Relaxed structures from a DFT study of the Ti adatom on Si-terminated C54 TiSi2(111)

They can include metastable forms and reference structures, such as a clean host or a free molecule. Learned potentials proposed many of the starting structures, and made any amorphous part.

A slab (Si88Ti33), relaxed in r2SCAN with the first 48 atoms held:
121
Lattice="-1.1573 14.2064 0 -13.072 4.7355 0 0 0 24" pbc="T T F"
Si -10.628 3.899 6.5
Si -5.871 3.899 6.5
Si -1.113 3.899 6.5
Si -9.428 8.634 6.5
Si -4.671 8.634 6.5
Si -12.985 13.37 6.5
Si -8.228 13.37 6.5
Si -3.471 13.37 6.5
Si -1.18 1.396 6.779
Si -9.495 6.131 6.779
Si -4.737 6.131 6.779
Si -13.052 10.867 6.779
Si -8.295 10.867 6.779
Si -3.537 10.867 6.779
Si -11.852 15.602 6.779
Si -7.095 15.602 6.779
Si -8.316 3.313 7.708
Si -3.559 3.313 7.708
Si -11.873 8.048 7.708
Si -7.116 8.048 7.708
Si -2.359 8.048 7.708
Si -10.673 12.784 7.708
Si -5.916 12.784 7.708
Si -1.159 12.784 7.708
Ti -11.851 5.523 8.034
Ti -7.093 5.523 8.034
Ti -2.336 5.523 8.034
Ti -10.651 10.258 8.034
Ti -5.893 10.258 8.034
Ti -1.136 10.258 8.034
Ti -9.451 14.994 8.034
Ti -4.693 14.994 8.034
Ti -5.915 2.704 8.963
Ti -1.157 2.704 8.963
Ti -9.472 7.44 8.963
Ti -4.715 7.44 8.963
Ti -13.029 12.175 8.963
Ti -8.272 12.175 8.963
Ti -3.515 12.175 8.963
Ti -11.829 16.911 8.963
Si -9.449 4.914 9.289
Si -4.692 4.914 9.289
Si -13.007 9.65 9.289
Si -8.249 9.65 9.289
Si -3.492 9.65 9.289
Si -11.807 14.385 9.289
Si -7.049 14.385 9.289
Si -2.292 14.385 9.289
Si -3.516 2.121 10.19
Si -11.843 6.871 10.175
Si -7.086 6.895 10.187
Si -2.299 6.862 10.172
Si -10.623 11.613 10.212
Si -5.874 11.613 10.211
Si -1.101 11.614 10.179
Si -9.428 16.35 10.196
Si -11.867 4.384 10.472
Si -7.121 4.397 10.507
Si -2.383 4.361 10.464
Si -10.695 9.131 10.451
Si -5.934 9.123 10.464
Si -1.172 9.109 10.463
Si -9.473 13.84 10.527
Si -4.729 13.838 10.492
Si -1.226 1.519 11.427
Si -4.684 6.184 11.371
Si -13.11 10.994 11.419
Si -3.499 10.963 11.409
Si -11.864 15.721 11.418
Si -7.131 15.716 11.433
Si -9.446 6.233 11.468
Si -8.315 10.981 11.47
Ti -4.729 3.698 11.749
Ti -3.512 8.449 11.708
Ti -13.081 8.457 11.726
Ti -9.472 3.725 11.771
Ti -8.281 8.473 11.818
Ti -11.846 13.184 11.791
Ti -2.291 13.197 11.777
Ti -7.062 13.181 11.854
Ti -11.918 5.677 12.69
Ti -2.395 5.678 12.666
Si -5.731 7.815 12.694
Si -10.752 7.851 12.659
Ti -10.804 10.409 12.711
Ti -5.848 10.356 12.733
Ti -1.152 10.423 12.656
Ti -4.755 15.136 12.715
Ti -9.528 15.177 12.739
Ti -7.129 5.729 12.751
Si -2.345 3.146 12.897
Si -7.066 3.173 12.904
Si -1.171 7.897 12.859
Si -4.542 12.547 12.877
Si -12.945 17.348 12.865
Si -9.541 12.642 13.029
Si -4.667 4.99 13.924
Si -13.146 9.725 13.924
Si -3.346 9.719 13.925
Si -2.348 14.537 13.936
Si -7.186 14.669 13.947
Si -9.368 5.108 14
Si -11.883 14.51 13.969
Ti -8.136 10.804 14.076
Si -4.81 2.631 14.33
Si -13.142 7.343 14.321
Si -3.575 7.37 14.3
Si -7.288 8.396 14.298
Si -12.128 12.123 14.323
Si -2.276 12.131 14.292
Si -10.775 16.931 14.321
Si -9.658 8.805 14.496
Si -6.336 12.522 14.515
Si -10.813 6.741 14.99
Si -1.276 6.681 15.042
Si -2.422 2.007 15.068
Si -5.771 6.728 15.095
Si -13.058 16.23 15.057
Si -8.371 16.336 15.106
Si -4.355 11.412 15.242
Si -10.083 11.517 15.254

A slab (Si88Ti33), relaxed in r2SCAN with the first 48 atoms held:
121
Lattice="-1.1573 14.2064 0 -13.072 4.7355 0 0 0 24" pbc="T T F"
Si -10.628 3.899 6.5
Si -5.871 3.899 6.5
Si -1.113 3.899 6.5
Si -9.428 8.634 6.5
Si -4.671 8.634 6.5
Si -12.985 13.37 6.5
Si -8.228 13.37 6.5
Si -3.471 13.37 6.5
Si -1.18 1.396 6.779
Si -9.495 6.131 6.779
Si -4.737 6.131 6.779
Si -13.052 10.867 6.779
Si -8.295 10.867 6.779
Si -3.537 10.867 6.779
Si -11.852 15.602 6.779
Si -7.095 15.602 6.779
Si -8.316 3.313 7.708
Si -3.559 3.313 7.708
Si -11.873 8.048 7.708
Si -7.116 8.048 7.708
Si -2.359 8.048 7.708
Si -10.673 12.784 7.708
Si -5.916 12.784 7.708
Si -1.159 12.784 7.708
Ti -11.851 5.523 8.034
Ti -7.093 5.523 8.034
Ti -2.336 5.523 8.034
Ti -10.651 10.258 8.034
Ti -5.893 10.258 8.034
Ti -1.136 10.258 8.034
Ti -9.451 14.994 8.034
Ti -4.693 14.994 8.034
Ti -5.915 2.704 8.963
Ti -1.157 2.704 8.963
Ti -9.472 7.44 8.963
Ti -4.715 7.44 8.963
Ti -13.029 12.175 8.963
Ti -8.272 12.175 8.963
Ti -3.515 12.175 8.963
Ti -11.829 16.911 8.963
Si -9.449 4.914 9.289
Si -4.692 4.914 9.289
Si -13.007 9.65 9.289
Si -8.249 9.65 9.289
Si -3.492 9.65 9.289
Si -11.807 14.385 9.289
Si -7.049 14.385 9.289
Si -2.292 14.385 9.289
Si -3.506 2.159 10.193
Si -11.809 6.882 10.177
Si -7.076 6.876 10.197
Si -2.31 6.866 10.202
Si -10.634 11.599 10.189
Si -5.878 11.625 10.194
Si -1.106 11.607 10.178
Si -9.427 16.345 10.206
Si -4.728 13.839 10.432
Si -11.878 4.375 10.461
Si -7.122 4.366 10.524
Si -2.379 4.388 10.468
Si -10.667 9.117 10.487
Si -5.925 9.13 10.509
Si -1.176 9.101 10.469
Si -9.489 13.858 10.459
Si -1.114 1.477 11.407
Si -9.505 6.247 11.423
Si -4.782 6.251 11.434
Si -3.469 10.934 11.371
Si -13.097 10.983 11.43
Si -11.909 15.721 11.413
Si -8.234 10.986 11.489
Si -7.161 15.731 11.482
Ti -11.872 13.186 11.738
Ti -9.487 3.708 11.777
Ti -4.731 3.709 11.831
Ti -13.005 8.447 11.785
Ti -3.532 8.441 11.754
Ti -8.275 8.465 11.781
Ti -2.284 13.209 11.773
Ti -7.046 13.238 11.852
Ti -4.694 15.107 12.614
Si -2.228 3.129 12.682
Ti -11.864 5.654 12.66
Ti -7.184 5.705 12.73
Ti -2.406 5.662 12.729
Ti -10.717 10.414 12.715
Ti -5.912 10.449 12.749
Ti -1.199 10.407 12.668
Si -9.527 12.599 12.702
Si -4.519 12.552 12.717
Ti -9.604 15.153 12.698
Si -10.602 7.854 12.889
Si -5.87 7.897 12.912
Si -1.143 7.871 12.911
Si -13.015 17.338 12.856
Si -7.199 3.178 13.034
Si -4.872 5.147 13.943
Si -3.434 9.727 13.936
Si -11.965 14.455 13.931
Si -9.489 5.009 13.973
Si -13.111 9.711 13.987
Si -8.149 9.864 14.017
Si -2.412 14.63 14.031
Ti -6.798 15.662 14.095
Si -12.94 7.304 14.347
Si -3.632 7.37 14.345
Si -8.415 7.464 14.319
Si -11.95 12.071 14.345
Si -2.346 12.164 14.292
Si -10.909 16.838 14.33
Si -6.034 13.213 14.364
Si -3.654 3.177 14.477
Si -8.45 13.64 14.527
Si -9.586 11.514 15.024
Si -13.14 16.168 15.043
Si -10.667 6.711 15.07
Si -1.227 6.716 15.079
Si -6.004 6.838 15.121
Si -4.536 11.497 15.104
Si -4.471 15.037 15.278
Si -8.886 16.075 15.255

A slab (Si88Ti33), relaxed in r2SCAN with the first 48 atoms held:
121
Lattice="-1.1573 14.2064 0 -13.072 4.7355 0 0 0 24" pbc="T T F"
Si -10.628 3.899 6.5
Si -5.871 3.899 6.5
Si -1.113 3.899 6.5
Si -9.428 8.634 6.5
Si -4.671 8.634 6.5
Si -12.985 13.37 6.5
Si -8.228 13.37 6.5
Si -3.471 13.37 6.5
Si -1.18 1.396 6.779
Si -9.495 6.131 6.779
Si -4.737 6.131 6.779
Si -13.052 10.867 6.779
Si -8.295 10.867 6.779
Si -3.537 10.867 6.779
Si -11.852 15.602 6.779
Si -7.095 15.602 6.779
Si -8.316 3.313 7.708
Si -3.559 3.313 7.708
Si -11.873 8.048 7.708
Si -7.116 8.048 7.708
Si -2.359 8.048 7.708
Si -10.673 12.784 7.708
Si -5.916 12.784 7.708
Si -1.159 12.784 7.708
Ti -11.851 5.523 8.034
Ti -7.093 5.523 8.034
Ti -2.336 5.523 8.034
Ti -10.651 10.258 8.034
Ti -5.893 10.258 8.034
Ti -1.136 10.258 8.034
Ti -9.451 14.994 8.034
Ti -4.693 14.994 8.034
Ti -5.915 2.704 8.963
Ti -1.157 2.704 8.963
Ti -9.472 7.44 8.963
Ti -4.715 7.44 8.963
Ti -13.029 12.175 8.963
Ti -8.272 12.175 8.963
Ti -3.515 12.175 8.963
Ti -11.829 16.911 8.963
Si -9.449 4.914 9.289
Si -4.692 4.914 9.289
Si -13.007 9.65 9.289
Si -8.249 9.65 9.289
Si -3.492 9.65 9.289
Si -11.807 14.385 9.289
Si -7.049 14.385 9.289
Si -2.292 14.385 9.289
Si -3.505 2.155 10.189
Si -11.815 6.885 10.174
Si -7.074 6.879 10.19
Si -2.317 6.867 10.198
Si -10.624 11.615 10.192
Si -5.875 11.609 10.207
Si -1.114 11.599 10.19
Si -9.428 16.35 10.211
Si -11.902 4.378 10.471
Si -7.13 4.387 10.456
Si -2.376 4.384 10.455
Si -10.68 9.126 10.491
Si -5.923 9.087 10.457
Si -1.175 9.106 10.488
Si -4.729 13.815 10.455
Si -9.467 13.874 10.489
Si -1.115 1.484 11.349
Si -9.572 6.293 11.408
Si -13.082 11.003 11.438
Si -8.245 10.987 11.446
Si -3.56 10.964 11.428
Si -11.898 15.747 11.444
Si -4.755 6.208 11.479
Si -7.012 15.681 11.477
Ti -2.347 13.182 11.738
Ti -9.501 3.747 11.771
Ti -4.737 3.717 11.834
Ti -3.539 8.432 11.764
Ti -13.022 8.467 11.775
Ti -8.271 8.466 11.797
Ti -11.842 13.211 11.767
Ti -7.051 13.205 11.895
Ti -7.244 5.707 12.642
Ti -5.874 10.314 12.645
Ti -4.583 15.094 12.598
Si -2.251 3.096 12.702
Si -7.171 3.164 12.74
Ti -2.358 5.645 12.717
Ti -11.914 5.717 12.677
Ti -10.697 10.444 12.719
Ti -1.201 10.421 12.708
Si -9.486 12.62 12.761
Ti -9.535 15.181 12.757
Si -5.901 7.804 12.892
Si -10.622 7.906 12.923
Si -1.128 7.88 12.929
Si -4.667 12.579 12.921
Si -13.037 17.393 12.898
Si -9.594 5.087 13.933
Si -3.499 9.632 14.018
Si -13.047 9.781 13.965
Si -8.261 9.828 13.998
Si -11.878 14.519 13.963
Si -2.183 14.451 13.95
Ti -6.657 15.775 14.101
Si -3.687 4.054 14.345
Si -13.149 7.341 14.347
Si -3.655 7.267 14.331
Si -6.806 11.903 14.264
Si -11.975 12.119 14.314
Si -2.409 12.11 14.307
Si -10.847 16.917 14.335
Si -8.355 7.42 14.379
Si -6.022 4.298 14.471
Si -8.28 13.654 14.572
Si -2.518 1.912 14.869
Si -6.04 6.647 15.05
Si -1.193 6.744 15.095
Si -10.746 6.786 15.077
Si -4.621 11.379 15.123
Si -9.634 11.513 15.074
Si -13.105 16.211 15.075
Si -8.644 16.568 15.231

A slab (Si88Ti33), relaxed in r2SCAN with the first 48 atoms held:
121
Lattice="-1.1573 14.2064 0 -13.072 4.7355 0 0 0 24" pbc="T T F"
Si -10.628 3.899 6.5
Si -5.871 3.899 6.5
Si -1.113 3.899 6.5
Si -9.428 8.634 6.5
Si -4.671 8.634 6.5
Si -12.985 13.37 6.5
Si -8.228 13.37 6.5
Si -3.471 13.37 6.5
Si -1.18 1.396 6.779
Si -9.495 6.131 6.779
Si -4.737 6.131 6.779
Si -13.052 10.867 6.779
Si -8.295 10.867 6.779
Si -3.537 10.867 6.779
Si -11.852 15.602 6.779
Si -7.095 15.602 6.779
Si -8.316 3.313 7.708
Si -3.559 3.313 7.708
Si -11.873 8.048 7.708
Si -7.116 8.048 7.708
Si -2.359 8.048 7.708
Si -10.673 12.784 7.708
Si -5.916 12.784 7.708
Si -1.159 12.784 7.708
Ti -11.851 5.523 8.034
Ti -7.093 5.523 8.034
Ti -2.336 5.523 8.034
Ti -10.651 10.258 8.034
Ti -5.893 10.258 8.034
Ti -1.136 10.258 8.034
Ti -9.451 14.994 8.034
Ti -4.693 14.994 8.034
Ti -5.915 2.704 8.963
Ti -1.157 2.704 8.963
Ti -9.472 7.44 8.963
Ti -4.715 7.44 8.963
Ti -13.029 12.175 8.963
Ti -8.272 12.175 8.963
Ti -3.515 12.175 8.963
Ti -11.829 16.911 8.963
Si -9.449 4.914 9.289
Si -4.692 4.914 9.289
Si -13.007 9.65 9.289
Si -8.249 9.65 9.289
Si -3.492 9.65 9.289
Si -11.807 14.385 9.289
Si -7.049 14.385 9.289
Si -2.292 14.385 9.289
Si -3.516 2.118 10.203
Si -7.067 6.838 10.193
Si -11.821 6.866 10.2
Si -2.315 6.865 10.181
Si -10.622 11.61 10.191
Si -5.884 11.59 10.204
Si -1.11 11.616 10.186
Si -9.433 16.332 10.193
Si -11.877 4.378 10.501
Si -7.127 4.352 10.472
Si -2.366 4.359 10.473
Si -10.684 9.104 10.488
Si -5.937 9.093 10.465
Si -1.185 9.115 10.469
Si -9.484 13.842 10.488
Si -4.725 13.823 10.503
Si -1.197 1.52 11.443
Si -4.737 6.232 11.423
Si -13.116 11.01 11.403
Si -3.571 10.995 11.42
Si -7.119 15.701 11.434
Si -11.887 15.751 11.435
Si -9.51 6.26 11.461
Si -8.341 10.947 11.563
Ti -8.257 8.422 11.739
Ti -3.543 8.449 11.734
Ti -9.459 3.726 11.788
Ti -4.719 3.708 11.768
Ti -13.013 8.459 11.778
Ti -11.845 13.208 11.757
Ti -7.096 13.171 11.783
Ti -2.317 13.185 11.792
Ti -7.066 5.619 12.685
Ti -11.874 5.733 12.727
Ti -2.365 5.672 12.657
Ti -5.909 10.386 12.671
Ti -10.845 10.481 12.675
Ti -1.184 10.457 12.663
Ti -9.503 15.144 12.709
Ti -4.748 15.139 12.72
Si -7.055 3.098 12.902
Si -2.307 3.14 12.91
Si -5.91 7.892 12.909
Si -1.135 7.912 12.865
Si -9.469 12.606 12.944
Si -4.707 12.603 12.912
Si -12.966 17.391 12.928
Si -10.538 7.985 12.98
Si -3.434 9.752 13.862
Si -11.911 14.576 13.915
Si -4.587 5.005 13.984
Si -9.503 5.053 13.98
Si -13.108 9.754 13.976
Si -7.138 14.412 14.002
Si -2.351 14.489 13.977
Si -8.223 7.248 14.196
Ti -8.621 9.725 14.164
Si -4.828 2.624 14.346
Si -3.503 7.334 14.256
Si -13.154 7.361 14.346
Si -12.046 12.235 14.336
Si -10.701 16.845 14.345
Si -7.148 12.012 14.359
Si -2.398 12.068 14.372
Si -1.228 6.741 15.046
Si -2.424 1.977 15.064
Si -5.849 6.712 15.09
Si -10.729 6.763 15.094
Si -4.799 11.293 15.081
Si -9.887 11.597 15.074
Si -13.097 16.237 15.069
Si -8.312 16.172 15.071
Si -6.351 9.214 15.153

A slab (Si88Ti33), relaxed in r2SCAN with the first 48 atoms held:
121
Lattice="-1.1573 14.2064 0 -13.072 4.7355 0 0 0 24" pbc="T T F"
Si -10.628 3.899 6.5
Si -5.871 3.899 6.5
Si -1.113 3.899 6.5
Si -9.428 8.634 6.5
Si -4.671 8.634 6.5
Si -12.985 13.37 6.5
Si -8.228 13.37 6.5
Si -3.471 13.37 6.5
Si -1.18 1.396 6.779
Si -9.495 6.131 6.779
Si -4.737 6.131 6.779
Si -13.052 10.867 6.779
Si -8.295 10.867 6.779
Si -3.537 10.867 6.779
Si -11.852 15.602 6.779
Si -7.095 15.602 6.779
Si -8.316 3.313 7.708
Si -3.559 3.313 7.708
Si -11.873 8.048 7.708
Si -7.116 8.048 7.708
Si -2.359 8.048 7.708
Si -10.673 12.784 7.708
Si -5.916 12.784 7.708
Si -1.159 12.784 7.708
Ti -11.851 5.523 8.034
Ti -7.093 5.523 8.034
Ti -2.336 5.523 8.034
Ti -10.651 10.258 8.034
Ti -5.893 10.258 8.034
Ti -1.136 10.258 8.034
Ti -9.451 14.994 8.034
Ti -4.693 14.994 8.034
Ti -5.915 2.704 8.963
Ti -1.157 2.704 8.963
Ti -9.472 7.44 8.963
Ti -4.715 7.44 8.963
Ti -13.029 12.175 8.963
Ti -8.272 12.175 8.963
Ti -3.515 12.175 8.963
Ti -11.829 16.911 8.963
Si -9.449 4.914 9.289
Si -4.692 4.914 9.289
Si -13.007 9.65 9.289
Si -8.249 9.65 9.289
Si -3.492 9.65 9.289
Si -11.807 14.385 9.289
Si -7.049 14.385 9.289
Si -2.292 14.385 9.289
Si -3.511 2.127 10.182
Si -11.837 6.882 10.181
Si -7.085 6.879 10.191
Si -2.298 6.87 10.174
Si -10.617 11.621 10.202
Si -5.878 11.612 10.21
Si -1.106 11.617 10.18
Si -9.423 16.346 10.194
Si -11.868 4.383 10.471
Si -7.118 4.389 10.512
Si -2.368 4.362 10.466
Si -10.688 9.127 10.462
Si -5.932 9.125 10.459
Si -1.174 9.122 10.466
Si -9.475 13.842 10.517
Si -4.728 13.84 10.489
Si -1.216 1.534 11.428
Si -9.5 6.236 11.431
Si -4.663 6.179 11.393
Si -13.104 11.013 11.409
Si -8.356 10.992 11.431
Si -3.535 10.981 11.426
Si -11.869 15.74 11.436
Si -7.125 15.709 11.438
Ti -3.518 8.447 11.725
Ti -9.459 3.724 11.774
Ti -4.723 3.692 11.752
Ti -13.049 8.471 11.764
Ti -8.253 8.461 11.826
Ti -11.831 13.201 11.783
Ti -2.299 13.207 11.764
Ti -7.07 13.173 11.855
Ti -11.918 5.704 12.671
Ti -2.354 5.684 12.656
Si -5.778 7.816 12.682
Ti -5.856 10.364 12.723
Ti -10.845 10.473 12.692
Ti -1.176 10.454 12.666
Ti -9.501 15.165 12.727
Ti -4.737 15.152 12.692
Ti -7.171 5.717 12.775
Si -10.695 7.902 12.758
Si -1.142 7.919 12.85
Si -7.056 3.161 12.91
Si -2.331 3.155 12.901
Si -4.621 12.578 12.918
Si -12.949 17.385 12.892
Si -9.504 12.649 13.069
Si -4.599 4.99 13.904
Si -3.39 9.743 13.916
Ti -8.296 10.543 13.946
Si -2.331 14.534 13.935
Si -11.915 14.563 13.939
Si -9.544 4.991 13.991
Si -13.137 9.754 13.971
Si -7.152 14.589 13.982
Si -8.848 7.418 14.18
Si -4.798 2.613 14.317
Si -3.523 7.346 14.284
Si -13.159 7.369 14.322
Si -2.341 12.151 14.288
Si -10.739 16.825 14.336
Si -12.102 12.22 14.356
Si -6.61 12.338 14.549
Si -6.873 8.577 14.643
Si -1.26 6.735 15.037
Si -2.426 1.988 15.058
Si -10.883 6.609 15.095
Si -13.095 16.254 15.066
Si -8.338 16.302 15.096
Si -5.631 6.645 15.228
Si -10.088 11.473 15.193
Si -4.455 11.453 15.181

A slab (Si88Ti33), relaxed in r2SCAN with the first 48 atoms held:
121
Lattice="-1.1573 14.2064 0 -13.072 4.7355 0 0 0 24" pbc="T T F"
Si -10.628 3.899 6.5
Si -5.871 3.899 6.5
Si -1.113 3.899 6.5
Si -9.428 8.634 6.5
Si -4.671 8.634 6.5
Si -12.985 13.37 6.5
Si -8.228 13.37 6.5
Si -3.471 13.37 6.5
Si -1.18 1.396 6.779
Si -9.495 6.131 6.779
Si -4.737 6.131 6.779
Si -13.052 10.867 6.779
Si -8.295 10.867 6.779
Si -3.537 10.867 6.779
Si -11.852 15.602 6.779
Si -7.095 15.602 6.779
Si -8.316 3.313 7.708
Si -3.559 3.313 7.708
Si -11.873 8.048 7.708
Si -7.116 8.048 7.708
Si -2.359 8.048 7.708
Si -10.673 12.784 7.708
Si -5.916 12.784 7.708
Si -1.159 12.784 7.708
Ti -11.851 5.523 8.034
Ti -7.093 5.523 8.034
Ti -2.336 5.523 8.034
Ti -10.651 10.258 8.034
Ti -5.893 10.258 8.034
Ti -1.136 10.258 8.034
Ti -9.451 14.994 8.034
Ti -4.693 14.994 8.034
Ti -5.915 2.704 8.963
Ti -1.157 2.704 8.963
Ti -9.472 7.44 8.963
Ti -4.715 7.44 8.963
Ti -13.029 12.175 8.963
Ti -8.272 12.175 8.963
Ti -3.515 12.175 8.963
Ti -11.829 16.911 8.963
Si -9.449 4.914 9.289
Si -4.692 4.914 9.289
Si -13.007 9.65 9.289
Si -8.249 9.65 9.289
Si -3.492 9.65 9.289
Si -11.807 14.385 9.289
Si -7.049 14.385 9.289
Si -2.292 14.385 9.289
Si -3.517 2.153 10.183
Si -11.806 6.882 10.177
Si -7.07 6.878 10.192
Si -2.31 6.871 10.208
Si -10.628 11.601 10.195
Si -5.878 11.629 10.202
Si -1.11 11.609 10.185
Si -9.43 16.346 10.207
Si -2.394 4.41 10.43
Si -4.72 13.839 10.448
Si -11.886 4.372 10.464
Si -7.12 4.368 10.487
Si -10.667 9.117 10.494
Si -5.923 9.114 10.5
Si -1.174 9.1 10.476
Si -9.481 13.862 10.47
Si -1.08 1.451 11.395
Si -9.546 6.262 11.41
Si -3.489 10.934 11.372
Si -13.088 10.985 11.436
Si -11.906 15.72 11.423
Si -4.751 6.204 11.472
Si -8.202 10.98 11.503
Si -7.114 15.72 11.457
Ti -9.504 3.72 11.77
Ti -4.732 3.707 11.802
Ti -13.014 8.449 11.779
Ti -3.539 8.434 11.764
Ti -8.274 8.45 11.787
Ti -11.862 13.19 11.758
Ti -2.308 13.197 11.798
Ti -7.049 13.253 11.877
Si -2.267 3.122 12.536
Ti -4.698 15.12 12.63
Ti -2.369 5.641 12.73
Ti -11.873 5.654 12.673
Ti -7.221 5.709 12.651
Ti -10.699 10.41 12.724
Ti -5.87 10.366 12.733
Ti -1.208 10.411 12.674
Si -9.495 12.594 12.712
Ti -9.584 15.163 12.725
Si -4.587 12.544 12.754
Si -7.234 3.194 12.864
Si -5.884 7.826 12.879
Si -10.602 7.861 12.922
Si -1.148 7.871 12.935
Si -13.021 17.338 12.868
Si -11.977 14.455 13.948
Si -9.509 5.01 13.965
Si -3.364 9.646 14.014
Si -13.085 9.709 13.99
Si -8.12 9.849 14.006
Si -2.409 14.657 14.027
Ti -6.859 15.819 14.109
Si -5.739 4.341 14.317
Si -2.431 12.14 14.316
Si -3.63 3.319 14.395
Si -12.895 7.318 14.357
Si -3.672 7.343 14.351
Si -8.333 7.432 14.352
Si -11.934 12.061 14.357
Si -10.907 16.834 14.368
Si -5.904 13.479 14.498
Si -8.371 13.604 14.532
Si -5.993 6.626 15.033
Si -9.548 11.507 15.023
Si -4.683 11.452 14.969
Si -13.158 16.176 15.04
Si -10.63 6.728 15.092
Si -1.217 6.693 15.086
Si -4.39 15.295 15.31
Si -8.971 15.883 15.324

A slab (Si88Ti33), relaxed in r2SCAN with the first 48 atoms held:
121
Lattice="-1.1573 14.2064 0 -13.072 4.7355 0 0 0 24" pbc="T T F"
Si -10.628 3.899 6.5
Si -5.871 3.899 6.5
Si -1.113 3.899 6.5
Si -9.428 8.634 6.5
Si -4.671 8.634 6.5
Si -12.985 13.37 6.5
Si -8.228 13.37 6.5
Si -3.471 13.37 6.5
Si -1.18 1.396 6.779
Si -9.495 6.131 6.779
Si -4.737 6.131 6.779
Si -13.052 10.867 6.779
Si -8.295 10.867 6.779
Si -3.537 10.867 6.779
Si -11.852 15.602 6.779
Si -7.095 15.602 6.779
Si -8.316 3.313 7.708
Si -3.559 3.313 7.708
Si -11.873 8.048 7.708
Si -7.116 8.048 7.708
Si -2.359 8.048 7.708
Si -10.673 12.784 7.708
Si -5.916 12.784 7.708
Si -1.159 12.784 7.708
Ti -11.851 5.523 8.034
Ti -7.093 5.523 8.034
Ti -2.336 5.523 8.034
Ti -10.651 10.258 8.034
Ti -5.893 10.258 8.034
Ti -1.136 10.258 8.034
Ti -9.451 14.994 8.034
Ti -4.693 14.994 8.034
Ti -5.915 2.704 8.963
Ti -1.157 2.704 8.963
Ti -9.472 7.44 8.963
Ti -4.715 7.44 8.963
Ti -13.029 12.175 8.963
Ti -8.272 12.175 8.963
Ti -3.515 12.175 8.963
Ti -11.829 16.911 8.963
Si -9.449 4.914 9.289
Si -4.692 4.914 9.289
Si -13.007 9.65 9.289
Si -8.249 9.65 9.289
Si -3.492 9.65 9.289
Si -11.807 14.385 9.289
Si -7.049 14.385 9.289
Si -2.292 14.385 9.289
Si -3.518 2.127 10.199
Si -11.827 6.875 10.187
Si -7.075 6.869 10.178
Si -2.309 6.856 10.199
Si -10.639 11.602 10.194
Si -5.865 11.599 10.209
Si -1.116 11.609 10.191
Si -9.432 16.335 10.19
Si -11.884 4.372 10.471
Si -7.131 4.377 10.476
Si -2.37 4.351 10.501
Si -10.671 9.102 10.487
Si -5.929 9.1 10.486
Si -1.167 9.102 10.483
Si -9.492 13.835 10.49
Si -4.734 13.831 10.479
Si -1.207 1.521 11.443
Si -4.765 6.25 11.427
Si -9.523 6.25 11.424
Si -13.085 10.989 11.434
Si -3.542 10.97 11.437
Si -11.878 15.719 11.431
Si -7.134 15.747 11.423
Si -8.274 10.966 11.499
Ti -9.485 3.721 11.745
Ti -3.526 8.445 11.75
Ti -4.73 3.728 11.764
Ti -13.029 8.445 11.794
Ti -8.27 8.439 11.753
Ti -11.817 13.18 11.791
Ti -7.1 13.217 11.759
Ti -2.334 13.191 11.782
Ti -11.884 5.68 12.67
Ti -7.156 5.699 12.689
Ti -2.386 5.672 12.704
Ti -10.729 10.398 12.71
Ti -5.889 10.383 12.729
Ti -1.164 10.41 12.689
Ti -9.537 15.163 12.714
Ti -4.738 15.155 12.676
Si -2.352 3.147 12.918
Si -7.096 3.172 12.869
Si -10.606 7.862 12.913
Si -5.869 7.866 12.883
Si -1.119 7.878 12.91
Si -9.385 12.574 12.906
Si -4.745 12.633 12.899
Si -12.976 17.357 12.884
Si -9.49 5.029 13.939
Si -4.769 5.079 13.923
Si -8.215 9.817 13.927
Si -2.223 14.545 13.938
Si -7.161 14.69 13.854
Si -13.118 9.744 13.982
Si -3.363 9.704 13.956
Si -11.888 14.466 13.997
Si -4.831 2.702 14.295
Si -3.631 7.35 14.323
Si -8.365 7.413 14.287
Si -2.391 12.086 14.293
Si -10.761 16.861 14.31
Si -12.922 7.353 14.361
Si -11.944 12.053 14.353
Ti -7.132 12.207 14.508
Si -9.585 11.418 15.016
Si -4.694 11.379 15.027
Si -5.192 13.949 15.028
Si -8.365 16.354 15.044
Si -10.633 6.723 15.103
Si -1.245 6.718 15.069
Si -5.984 6.752 15.062
Si -13.093 16.216 15.052
Si -2.597 1.737 15.162
